Relaxed structures: Fd-3m C(100) on Pnma GdAlO3(100)

6 cells of C(100) on 1 of GdAlO3(100), with [011] along [001]; the film is strained by +3.6% and −1.9% in the plane and −0.1% along its normal. The learned potential PET-MAD placed the film on the substrate, for up to three pairs of terminations. DFT then relaxed up to 6 Å on each side of the interface, with the rest of the substrate held and the rest of the film rigid, and the same atoms of each slab alone.

The interface (Al14C96Gd14H12O42), relaxed in r2SCAN+rVV10:
178
Lattice="5.2143 0 0 0 7.4027 0 0 0 46.08" pbc="T T F"
O 3.56 0.119 6.564
O 3.559 3.584 6.561
Gd 2.772 5.554 7.244
O 0.436 1.851 7.294
O 4.982 5.552 7.517
Al 5.09 0.094 7.562
Gd 2.644 1.854 7.621
Al 5.089 3.608 7.56
O 1.509 3.995 8.504
O 1.51 7.107 8.505
O 4.163 0.312 9.108
O 4.161 3.387 9.105
Gd 0.113 5.552 9.842
O 2.172 1.851 10.002
Al 2.604 0.015 10.097
Al 2.604 3.687 10.097
O 3.027 5.552 10.178
Gd 5.171 1.851 10.402
O 1.098 4.015 11.215
O 1.098 7.088 11.215
O 3.677 0.315 11.668
O 3.678 3.385 11.666
Gd 2.558 5.552 12.533
Al 0 0 12.748
O 0.397 1.851 12.666
Al 0 3.701 12.748
O 4.817 5.552 12.83
Gd 2.657 1.851 12.964
O 1.489 4.001 13.878
O 1.489 7.103 13.878
O 4.096 0.3 14.257
O 4.096 3.401 14.257
Gd 0.05 5.552 15.172
O 2.21 1.851 15.306
Al 2.607 0 15.387
Al 2.607 3.701 15.387
O 3.004 5.552 15.469
Gd 5.165 1.851 15.603
O 1.118 4.001 16.517
O 1.118 7.103 16.517
O 3.725 0.3 16.896
O 3.725 3.401 16.896
Gd 2.558 5.552 17.811
O 0.397 1.851 17.945
Al 0 0 18.026
Al 0 3.701 18.026
O 4.817 5.552 18.108
Gd 2.657 1.851 18.242
O 1.444 3.843 19.185
O 1.444 7.261 19.186
O 4.077 0.33 19.496
O 4.077 3.371 19.496
O 2.917 5.553 20.335
Gd 5.178 5.552 20.532
Gd 0.124 1.851 20.625
Al 2.637 3.794 20.648
Al 2.637 7.311 20.648
O 2.415 1.851 20.788
O 1.154 4.085 21.845
O 1.155 7.019 21.844
O 3.823 3.856 22.131
O 3.822 7.247 22.131
O 0.087 1.852 22.826
Gd 2.95 1.85 23.066
Gd 2.52 5.552 23.13
Al 0.065 0.104 23.436
Al 0.064 3.598 23.437
O 4.888 5.553 24.026
O 1.794 0.322 24.177
O 1.793 3.378 24.177
C 4.219 0.584 25.263
C 4.218 3.117 25.261
C 2.497 0.556 25.412
C 2.497 3.143 25.41
C 2.584 5.553 25.423
C 4.249 5.551 25.424
C 4.571 1.851 26.09
C 2.161 1.85 26.171
C 4.602 4.309 26.182
C 4.605 6.792 26.181
C 2.227 4.341 26.256
C 2.229 6.762 26.26
C 0.775 1.847 26.968
C 0.801 4.317 27.006
C 0.802 6.781 27.008
C 3.404 1.852 27.138
C 3.421 4.316 27.205
C 3.425 6.791 27.206
C 0.792 0.618 27.913
C 0.789 3.078 27.912
C 0.794 5.548 27.931
C 3.416 0.629 28.028
C 3.414 3.075 28.028
C 3.422 5.553 28.052
C 2.099 0.624 28.86
C 4.721 0.625 28.864
C 2.096 3.079 28.859
C 4.718 3.078 28.864
C 2.1 5.553 28.871
C 4.723 5.552 28.874
C 2.106 1.851 29.755
C 4.713 1.851 29.755
C 2.106 4.319 29.755
C 4.713 4.319 29.755
C 2.106 6.787 29.755
C 4.713 6.787 29.755
C 0.802 1.851 30.643
C 3.409 1.851 30.643
C 0.802 4.319 30.643
C 3.409 4.319 30.643
C 0.802 6.787 30.643
C 3.409 6.787 30.643
C 0.802 0.618 31.532
C 3.409 0.618 31.532
C 0.802 3.085 31.532
C 3.409 3.085 31.532
C 0.802 5.553 31.532
C 3.409 5.553 31.532
C 2.106 0.618 32.42
C 4.713 0.618 32.42
C 2.106 3.085 32.42
C 4.713 3.085 32.42
C 2.106 5.553 32.42
C 4.713 5.553 32.42
C 2.106 1.851 33.309
C 4.713 1.851 33.309
C 2.106 4.319 33.309
C 4.713 4.319 33.309
C 2.106 6.787 33.309
C 4.713 6.787 33.309
C 0.802 1.851 34.198
C 3.409 1.851 34.198
C 0.802 4.319 34.198
C 3.409 4.319 34.198
C 0.802 6.787 34.198
C 3.409 6.787 34.198
C 0.802 0.618 35.083
C 3.409 0.618 35.083
C 0.802 3.085 35.083
C 3.409 3.085 35.083
C 0.802 5.553 35.083
C 3.409 5.553 35.083
C 2.106 0.618 35.968
C 4.713 0.618 35.968
C 2.106 3.085 35.968
C 4.713 3.085 35.968
C 2.106 5.553 35.968
C 4.713 5.553 35.968
C 2.104 1.852 36.852
C 4.712 1.852 36.852
C 2.104 4.319 36.852
C 4.712 4.319 36.852
C 2.104 6.787 36.852
C 4.712 6.787 36.852
C 0.797 1.852 37.748
C 3.404 1.852 37.748
C 0.797 4.319 37.748
C 3.404 4.319 37.748
C 0.797 6.787 37.748
C 3.404 6.787 37.748
C 0.949 0.619 38.59
C 3.556 0.619 38.59
C 0.949 3.086 38.59
C 3.556 3.086 38.59
C 0.949 5.554 38.59
C 3.556 5.554 38.59
H 1.944 0.615 38.894
H 4.551 0.615 38.894
H 1.944 3.083 38.894
H 4.551 3.083 38.894
H 1.944 5.551 38.894
H 4.551 5.551 38.894
H 0.487 0.62 39.576
H 3.094 0.62 39.576
H 0.487 3.087 39.576
H 3.094 3.087 39.576
H 0.487 5.555 39.576
H 3.094 5.555 39.576

The strained slab of Fd-3m C(100) alone (C96H12), relaxed in r2SCAN+rVV10:
108
Lattice="5.2143 0 0 0 7.4027 0 0 0 28" pbc="T T F"
C 2.693 0.617 6.926
C 4.074 0.62 6.926
C 2.695 3.083 6.926
C 4.077 3.084 6.923
C 2.691 5.551 6.926
C 4.072 5.554 6.928
C 2.194 1.851 7.606
C 4.575 1.853 7.603
C 2.195 4.317 7.604
C 4.573 4.318 7.601
C 2.196 6.785 7.604
C 4.573 6.788 7.604
C 0.776 1.846 8.396
C 0.776 4.316 8.39
C 0.778 6.782 8.391
C 3.385 1.853 8.683
C 3.386 4.322 8.681
C 3.385 6.784 8.683
C 0.78 0.611 9.34
C 0.78 3.084 9.337
C 0.778 5.548 9.338
C 3.386 0.617 9.512
C 3.385 3.088 9.513
C 3.385 5.553 9.518
C 2.07 0.618 10.318
C 4.702 0.618 10.318
C 2.067 3.085 10.318
C 4.704 3.085 10.317
C 2.066 5.553 10.32
C 4.704 5.553 10.319
C 2.083 1.852 11.208
C 4.69 1.852 11.208
C 2.083 4.319 11.208
C 4.69 4.319 11.208
C 2.083 6.787 11.208
C 4.69 6.787 11.208
C 0.78 1.852 12.097
C 3.387 1.852 12.097
C 0.78 4.319 12.097
C 3.387 4.319 12.097
C 0.78 6.787 12.097
C 3.387 6.787 12.097
C 0.78 0.618 12.986
C 3.387 0.618 12.986
C 0.78 3.085 12.986
C 3.387 3.085 12.986
C 0.78 5.553 12.986
C 3.387 5.553 12.986
C 2.083 0.618 13.874
C 4.69 0.618 13.874
C 2.083 3.085 13.874
C 4.69 3.085 13.874
C 2.083 5.553 13.874
C 4.69 5.553 13.874
C 2.083 1.852 14.763
C 4.69 1.852 14.763
C 2.083 4.319 14.763
C 4.69 4.319 14.763
C 2.083 6.787 14.763
C 4.69 6.787 14.763
C 0.78 1.852 15.652
C 3.387 1.852 15.652
C 0.78 4.319 15.652
C 3.387 4.319 15.652
C 0.78 6.787 15.652
C 3.387 6.787 15.652
C 0.78 0.618 16.537
C 3.387 0.618 16.537
C 0.78 3.086 16.537
C 3.387 3.086 16.537
C 0.78 5.553 16.537
C 3.387 5.553 16.537
C 2.084 0.618 17.422
C 4.691 0.618 17.422
C 2.084 3.086 17.422
C 4.691 3.086 17.422
C 2.084 5.553 17.422
C 4.691 5.553 17.422
C 2.082 1.852 18.306
C 4.689 1.852 18.306
C 2.082 4.319 18.306
C 4.689 4.319 18.306
C 2.082 6.787 18.306
C 4.689 6.787 18.306
C 0.774 1.852 19.202
C 3.381 1.852 19.202
C 0.774 4.32 19.202
C 3.381 4.32 19.202
C 0.774 6.787 19.202
C 3.381 6.787 19.202
C 0.926 0.619 20.044
C 3.534 0.619 20.044
C 0.926 3.087 20.044
C 3.534 3.087 20.044
C 0.926 5.554 20.044
C 3.534 5.554 20.044
H 1.921 0.616 20.348
H 4.528 0.616 20.348
H 1.921 3.083 20.348
H 4.528 3.083 20.348
H 1.921 5.551 20.348
H 4.528 5.551 20.348
H 0.465 0.62 21.029
H 3.072 0.62 21.029
H 0.465 3.087 21.029
H 3.072 3.087 21.029
H 0.465 5.555 21.029
H 3.072 5.555 21.029
